Relaxed structures: W(110) on SrHfO3(001) (orthorhombic perovskite structure)

The metal film is strained to fit the substrate, and the learned potential PET-MAD placed it. DFT then relaxed the substrate's upper half and the film's two nearest planes, with the rest of the film rigid.

The substrate's slab alone (16 Hf, 48 O and 16 Sr atoms), relaxed in r2SCAN+rVV10:
80
Lattice="5.781 8.1393 0 -5.781 8.1393 0 0 0 30.0677" pbc="T T F"
O -1.899 4.115 5.5
O -1.899 8.093 5.5
O 3.882 8.093 5.5
O -1.899 12.255 5.5
O 0.201 2.034 6.038
O 0.201 10.174 6.038
Sr -3.032 10.174 6.189
Sr 2.749 10.174 6.189
Sr -3.05 6.104 6.349
Sr 2.731 6.104 6.349
Hf -0.242 4.021 6.476
O 0.145 6.104 6.472
Hf -0.242 8.187 6.476
Hf 5.54 8.187 6.476
Hf -0.242 12.161 6.476
O 0.145 14.243 6.472
O 1.655 3.899 7.608
O -4.126 8.309 7.608
O 1.655 8.309 7.608
O 1.655 12.039 7.608
O -1.138 3.819 8.194
O -1.138 8.389 8.194
O 4.643 8.389 8.194
O -1.138 11.959 8.194
O -2.735 6.104 8.876
O 3.046 6.104 8.876
Sr 0.161 2.034 9.342
Hf 2.835 4.086 9.261
Sr -0.151 6.104 9.323
Hf -2.946 8.123 9.261
Hf 2.835 8.123 9.261
Sr 0.161 10.174 9.342
Hf 2.835 12.225 9.261
Sr -0.151 14.243 9.323
O -2.991 10.174 9.633
O 2.79 10.174 9.633
O 1.257 4.371 10.546
O -4.524 7.838 10.546
O 1.257 7.838 10.546
O 1.257 12.51 10.546
O -1.643 4.354 10.942
O -1.643 7.855 10.942
O 4.138 7.855 10.942
O -1.643 12.493 10.942
O -0.089 2.035 11.835
O -0.089 10.174 11.835
Sr -3.042 6.104 12.148
Sr 2.739 6.104 12.148
Sr -2.727 10.174 12.122
Sr 3.054 10.174 12.122
Hf -0.052 4.083 12.213
Hf -0.052 8.126 12.213
Hf 5.729 8.126 12.213
Hf -0.052 12.222 12.213
O 0.154 6.104 12.589
O 0.154 14.244 12.589
O 1.761 3.824 13.274
O -4.02 8.386 13.274
O 1.761 8.386 13.274
O 1.761 11.963 13.274
O -1.222 3.896 13.871
O -1.222 8.313 13.871
O 4.559 8.313 13.871
O -1.222 12.035 13.871
Hf 2.656 4.021 14.993
O -2.739 6.104 14.992
O 3.042 6.104 14.992
Hf -3.125 8.188 14.992
Hf 2.656 8.188 14.992
Hf 2.656 12.161 14.993
Sr -0.152 6.104 15.121
Sr -0.152 14.243 15.121
Sr -0.137 2.035 15.298
Sr -0.136 10.174 15.298
O -2.686 10.174 15.433
O 3.095 10.174 15.433
O 1.001 4.117 15.972
O -4.78 8.092 15.972
O 1.001 8.092 15.972
O 1.001 12.256 15.972

The strained film alone (52 W atoms), relaxed in r2SCAN+rVV10:
52
Lattice="5.781 8.1393 0 -5.781 8.1393 0 0 0 30.0677" pbc="T T F"
W 0.236 0.927 18.282
W -1.987 2.805 18.282
W 1.126 3.431 18.282
W -1.098 5.31 18.282
W 2.015 5.936 18.282
W -3.321 7.188 18.282
W -0.208 7.814 18.282
W 2.905 8.44 18.282
W -2.432 9.692 18.282
W 0.681 10.319 18.282
W -1.542 12.197 18.282
W 1.571 12.823 18.282
W -0.653 14.701 18.282
W -0.435 3.121 20.408
W -2.659 5 20.408
W 0.454 5.626 20.408
W 3.567 6.252 20.408
W -4.882 6.878 20.408
W -1.769 7.504 20.408
W 1.344 8.13 20.408
W 4.456 8.756 20.408
W -3.993 9.382 20.408
W -0.88 10.008 20.408
W 2.233 10.634 20.408
W -3.103 11.887 20.408
W 0.009 12.513 20.408
W 0.228 0.932 22.628
W -1.996 2.81 22.628
W 1.117 3.436 22.628
W -1.106 5.314 22.628
W 2.007 5.94 22.628
W -3.33 7.193 22.628
W -0.217 7.819 22.628
W 2.896 8.445 22.628
W -2.44 9.697 22.628
W 0.672 10.323 22.628
W -1.551 12.201 22.628
W 1.562 12.827 22.628
W -0.662 14.706 22.628
W -0.439 3.123 24.864
W -2.663 5.001 24.864
W 0.45 5.627 24.864
W 3.563 6.253 24.864
W -4.886 6.879 24.864
W -1.773 7.506 24.864
W 1.339 8.132 24.864
W 4.452 8.758 24.864
W -3.997 9.384 24.864
W -0.884 10.01 24.864
W 2.229 10.636 24.864
W -3.107 11.888 24.864
W 0.005 12.514 24.864
